Relaxed surfaces of CsB2C12 (P6/m)

Miller indices refer to the conventional cell with roughly a = 6.6 Å, c = 5.9 Å. A slab's termination, or an adsorbate's site, needn't be the most stable one. Unless it was free, the lattice is the bulk crystal's, which may come from another functional.

A (0001) slab (8 B, 48 C and 4 Cs atoms), relaxed in r2SCAN with the first 2 atoms held:
60
Lattice="6.6758 0 0 0 11.5627 0 0 0 28.8051" pbc="T T F"
Cs 0 0 14.403
Cs 3.338 5.781 14.403
Cs 0 0 8.509
C 1.912 5.562 11.247
C 4.764 6 11.247
C 1.429 0.22 11.344
C 2.845 0.507 11.329
C 5.77 1.128 11.34
C 0.522 1.349 11.338
B 3.335 1.929 11.31
C 4.813 2.215 11.308
C 0.984 2.719 11.301
C 2.35 3.068 11.285
C 5.195 3.573 11.279
B 6.673 3.856 11.277
C 2.814 4.439 11.253
C 4.239 4.657 11.252
C 0.494 5.279 11.257
C 6.182 6.284 11.257
C 2.437 6.906 11.252
C 3.862 7.123 11.253
B 0.003 7.706 11.277
C 1.481 7.99 11.279
C 4.325 8.495 11.285
C 5.692 8.844 11.301
C 1.862 9.348 11.308
B 3.34 9.634 11.31
C 6.153 10.214 11.338
C 0.906 10.435 11.34
C 3.831 11.056 11.329
C 5.247 11.342 11.344
C 2.844 0.503 17.548
B 3.341 1.925 17.528
C 4.819 2.209 17.526
C 0.988 2.714 17.52
C 2.354 3.063 17.504
C 5.2 3.567 17.498
B 0.003 3.852 17.495
C 2.815 4.432 17.467
C 4.244 4.653 17.465
C 0.493 5.274 17.477
C 1.909 5.561 17.461
C 4.766 6.002 17.461
C 6.183 6.289 17.477
C 2.432 6.91 17.465
C 3.86 7.131 17.467
B 6.673 7.71 17.495
C 1.476 7.996 17.498
C 4.321 8.5 17.504
C 5.688 8.849 17.52
C 1.857 9.354 17.526
B 3.335 9.638 17.528
C 3.831 11.06 17.548
C 1.426 0.219 17.558
C 5.775 1.125 17.553
C 0.524 1.342 17.552
C 6.152 10.221 17.552
C 0.901 10.438 17.553
C 5.25 11.344 17.558
Cs 3.338 5.781 20.296

A (0001) slab (4 B, 24 C and 2 Cs atoms), relaxed in r2SCAN with the first 15 atoms held:
30
Lattice="6.6758 0 0 -3.3379 5.7814 0 0 0 25.6988" pbc="T T F"
Cs 0 0 11.296
C 1.427 0.22 14.403
C 2.845 0.505 14.403
C 5.772 1.126 14.403
C 0.523 1.346 14.403
B 3.338 1.927 14.403
C 4.816 2.212 14.403
C 0.986 2.716 14.403
C 2.352 3.065 14.403
C -1.478 3.57 14.403
B 0 3.854 14.403
C 2.814 4.436 14.403
C -2.434 4.655 14.403
C 0.493 5.277 14.403
C 1.911 5.562 14.403
C 1.42 0.214 8.203
C 2.846 0.5 8.22
C 5.781 1.123 8.203
C 0.525 1.337 8.203
B 3.338 1.927 8.217
C 4.82 2.215 8.22
C 0.99 2.715 8.22
C 2.347 3.067 8.22
C -1.482 3.566 8.22
B 0 3.854 8.217
C 2.813 4.445 8.203
C -2.443 4.659 8.203
C 0.492 5.282 8.22
C 1.918 5.567 8.203
Cs 0 0 17.174
